Relaxed structures from a DFT study of the gas-phase abstraction RuOF4 + H → RuOF3 + HF

They can include metastable forms and fragments. Learned potentials proposed many of the starting structures.

The products' complex (4 F, 1 H, 1 O and 1 Ru atoms, doublet), relaxed in ωB97X-D3(BJ):
7
pbc="F F F"
Ru -0.221 0.449 0.217
F -1.912 -0.112 -0.21
F 0.565 -0.97 -1.429
F 0.883 -0.713 1.151
F -0.869 1.187 1.783
O 0.436 1.692 -0.593
H 1.118 -1.534 -0.918

The reactants' complex (4 F, 1 H, 1 O and 1 Ru atoms, doublet), relaxed in ωB97X-D3(BJ):
7
pbc="F F F"
Ru 0.681 0.125 -0.086
F 0.522 0.692 -1.818
F -1.052 -0.404 -0.33
F 0.79 -1.432 0.868
F 2.366 -0.344 -0.623
O 0.744 1.37 0.888
H -4.052 -0.007 1.102
